Relaxed point defects in CdCO3 (R-3c)

Each is one defect in a periodic cell, named by the atoms that it adds and removes. Nearby atoms may have rearranged, and its site needn't be the most stable one. Unless it was free, the lattice is the bulk crystal's, which may come from another functional.

C in place of one O atom (C17Cd16O47, charge -2), relaxed in r2SCAN:
80
Lattice="-4.9438 -8.563 0 -9.8876 0 0 -4.9438 -2.8543 -10.8626" pbc="T T T"
Cd -12.371 -7.136 -10.832
C -12.336 -9.965 -9.557
O -11.646 -8.876 -9.56
O -14.263 -6.876 -9.591
C -14.876 -5.737 -9.593
O -6.28 -5.715 -9.562
O -14.204 -4.646 -9.631
O -11.704 -2.574 -9.58
O -6.791 -2.541 -9.594
C -17.271 -10.013 -9.54
O -8.676 -10.012 -9.489
O -13.626 -9.922 -9.53
O -16.625 -8.898 -9.55
O -9.303 -6.79 -9.476
C -9.966 -5.679 -9.476
O -9.315 -4.558 -9.514
O -11.248 -5.669 -9.441
Cd -7.506 -4.273 -8.227
Cd -9.802 -8.608 -8.098
Cd -14.837 -8.515 -8.089
Cd -12.535 -4.142 -7.991
O -12.966 -6.211 -6.981
O -15.5 -10.302 -6.889
O -12.908 -8.422 -6.894
O -7.9 -8.223 -6.865
C -12.295 -7.284 -6.872
O -10.526 -10.22 -6.777
C -7.325 -7.074 -6.804
O -15.927 -6.989 -6.795
O -8.043 -5.998 -6.778
O -10.527 -3.974 -6.806
C -9.9 -2.845 -6.823
O -8.62 -2.844 -6.781
O -11.008 -7.251 -6.744
O -6.036 -3.838 -6.743
C -5.09 -2.898 -6.669
C -13.685 -3.245 -6.354
Cd -14.596 -5.339 -5.564
Cd -9.88 -5.688 -5.492
Cd -2.618 -1.625 -5.537
Cd -7.35 -1.492 -5.453
C -14.868 -8.561 -4.186
O -6.269 -8.636 -4.218
O -14.273 -7.418 -4.167
O -9.289 -7.381 -4.069
O -6.644 -5.359 -4.076
O -8.635 -4.327 -4.055
O -9.225 -1.094 -4.142
O -11.193 -8.564 -4.017
C -9.903 -8.519 -3.98
O -11.598 -5.447 -4.049
C -7.345 -4.283 -4.038
O -6.76 -3.131 -3.957
O -11.691 -3.215 -3.857
O -4.265 -1.023 -3.854
C -12.265 -4.355 -3.815
O -13.509 -4.487 -3.528
Cd -7.387 -7.147 -2.851
Cd -12.455 -7.119 -2.777
Cd -4.89 -2.85 -2.7
Cd -9.805 -2.825 -2.743
O -12.993 -8.884 -1.391
O -8.006 -8.807 -1.35
O -5.635 -6.851 -1.398
O -10.561 -6.812 -1.395
C -9.895 -5.705 -1.39
O -8.604 -5.722 -1.394
O -10.529 -4.579 -1.377
O -8.031 -2.552 -1.352
O -11.045 -1.407 -1.389
C -7.39 -1.43 -1.352
C -4.959 -5.756 -1.29
O -5.551 -4.614 -1.283
O -6.107 -1.433 -1.319
C -2.445 -1.379 -1.331
O -13.564 -5.841 -1.173
O -3.124 -2.47 -1.242
Cd -14.814 -8.548 0
Cd -9.851 -8.508 -0.026
Cd -2.506 -4.292 -0.005

C in place of one O atom (C17Cd16O47, charge +1, atomic moments summing to 0.6 μB), relaxed in r2SCAN:
80
Lattice="-4.9438 -8.563 0 -9.8876 0 0 -4.9438 -2.8543 -10.8626" pbc="T T T"
O -14.165 -4.641 -9.675
C -14.832 -5.731 -9.569
O -9.239 -4.587 -9.552
O -13.614 -9.987 -9.505
C -12.323 -9.976 -9.511
O -11.684 -8.856 -9.513
O -14.193 -6.857 -9.513
O -9.189 -6.82 -9.524
O -11.148 -5.759 -9.465
C -9.859 -5.71 -9.519
O -6.236 -5.723 -9.511
O -11.658 -2.559 -9.549
O -6.725 -2.533 -9.518
O -16.796 -8.882 -9.403
C -17.166 -10.063 -9.226
O -8.526 -10.192 -8.573
Cd -7.413 -4.29 -8.159
Cd -14.773 -8.533 -8.114
Cd -9.96 -8.349 -8.086
Cd -12.297 -4.411 -8.09
C -13.605 -2.689 -7.657
C -5.049 -2.71 -7.085
O -15.489 -10.321 -6.863
O -10.627 -10.175 -6.886
O -16.017 -7.129 -6.775
C -7.418 -7.117 -6.754
O -8.057 -5.993 -6.786
O -10.447 -3.995 -6.778
O -5.554 -3.848 -6.774
C -9.852 -2.858 -6.826
O -8.565 -2.799 -6.848
O -13.006 -8.257 -6.725
O -8.087 -8.218 -6.703
C -12.407 -7.122 -6.705
O -11.119 -7.066 -6.685
O -13.085 -6.027 -6.735
Cd -12.335 -1.441 -5.452
Cd -9.872 -5.711 -5.366
Cd -4.988 -5.682 -5.408
Cd -7.414 -1.438 -5.39
O -11.694 -3.17 -4.156
O -4.308 -1.146 -4.157
C -9.887 -8.584 -4.084
O -6.239 -8.559 -4.086
C -14.837 -8.546 -4.062
O -9.244 -7.469 -4.053
O -6.777 -5.402 -4.067
C -12.36 -4.277 -4.101
O -8.705 -4.279 -4.075
C -7.418 -4.284 -4.068
O -3.761 -4.25 -4.127
O -6.775 -3.171 -4.065
O -9.242 -1.098 -4.074
O -11.176 -8.585 -4.034
O -14.205 -7.422 -4.022
O -11.725 -5.395 -4.029
Cd -9.882 -2.867 -2.756
Cd -12.36 -7.144 -2.694
Cd -7.414 -7.142 -2.727
Cd -4.972 -2.857 -2.743
O -8.057 -8.903 -1.418
C -9.887 -5.701 -1.35
O -8.599 -5.72 -1.372
O -3.163 -2.575 -1.409
O -8.057 -2.547 -1.387
O -11.1 -1.499 -1.437
C -2.5 -1.473 -1.427
O -12.999 -8.871 -1.305
O -5.639 -6.852 -1.287
O -10.553 -6.804 -1.322
C -4.957 -5.752 -1.283
O -10.515 -4.572 -1.349
O -5.565 -4.621 -1.349
C -7.413 -1.433 -1.343
O -6.124 -1.436 -1.342
O -13.557 -5.814 -1.199
Cd -9.825 -8.551 -0.067
Cd -12.337 -4.266 -0.053
Cd -9.963 -0.099 -0.102
Cd -7.427 -4.276 -0.031

C in place of one O atom (C17Cd16O47, charge -1, atomic moments summing to 0.6 μB), loosely relaxed in r2SCAN:
80
Lattice="-4.9438 -8.563 0 -9.8876 0 0 -4.9438 -2.8543 -10.8626" pbc="T T T"
Cd -14.81 -2.855 -10.856
Cd -12.349 -7.133 -10.815
Cd -7.445 -7.128 -10.837
O -16.666 -11.077 -9.646
C -17.287 -9.957 -9.585
O -8.69 -9.928 -9.601
O -14.178 -4.643 -9.611
O -6.781 -2.566 -9.568
O -13.635 -9.978 -9.513
C -12.346 -9.999 -9.536
O -11.679 -8.896 -9.54
O -16.634 -8.844 -9.512
O -14.207 -6.867 -9.523
O -9.295 -6.815 -9.482
C -14.838 -5.738 -9.545
C -9.917 -5.684 -9.458
O -6.243 -5.727 -9.503
O -9.248 -4.581 -9.476
O -11.208 -5.656 -9.429
Cd -14.824 -8.564 -8.122
Cd -9.86 -8.614 -8.113
Cd -7.382 -4.275 -8.136
Cd -12.391 -4.17 -8.096
O -10.662 -10.31 -6.896
O -15.401 -10.302 -6.794
O -12.981 -8.28 -6.799
O -8.034 -8.233 -6.787
C -12.337 -7.161 -6.778
O -11.045 -7.168 -6.776
O -15.991 -7.115 -6.795
C -7.395 -7.121 -6.784
O -12.975 -6.047 -6.763
O -8.038 -6.001 -6.768
O -10.454 -3.977 -6.765
C -13.528 -2.861 -6.786
C -9.82 -2.858 -6.783
O -8.53 -2.856 -6.788
C -5.011 -2.86 -6.779
O -5.722 -3.969 -6.653
Cd -12.393 -1.554 -5.466
Cd -14.807 -5.675 -5.447
Cd -9.884 -5.718 -5.448
Cd -7.385 -1.442 -5.431
C -14.863 -8.598 -4.106
O -11.189 -8.556 -4.059
O -6.267 -8.626 -4.132
O -14.243 -7.467 -4.081
O -11.691 -5.436 -4.057
O -8.694 -4.299 -4.059
O -9.25 -1.139 -4.09
C -9.896 -8.544 -4.022
O -9.267 -7.416 -4.046
O -6.741 -5.387 -4.032
O -3.751 -4.356 -3.958
C -12.347 -4.325 -3.98
C -7.405 -4.281 -4.033
O -6.784 -3.152 -3.993
O -4.291 -1.076 -3.955
O -11.73 -3.203 -3.916
Cd -7.412 -7.153 -2.749
Cd -12.389 -7.149 -2.727
Cd -9.858 -2.867 -2.695
Cd -4.92 -2.863 -2.704
O -13.017 -8.905 -1.405
O -8.039 -8.853 -1.351
O -10.536 -6.831 -1.366
O -5.585 -6.833 -1.38
O -13.541 -5.715 -1.352
C -9.891 -5.714 -1.353
O -8.601 -5.71 -1.358
C -4.944 -5.715 -1.35
O -11.063 -1.429 -1.363
C -7.408 -1.447 -1.361
O -10.541 -4.598 -1.337
O -5.584 -4.595 -1.321
O -8.04 -2.572 -1.347
O -3.129 -2.519 -1.291
O -6.121 -1.436 -1.342
C -2.463 -1.417 -1.338
Cd -9.856 -8.563 -0.004
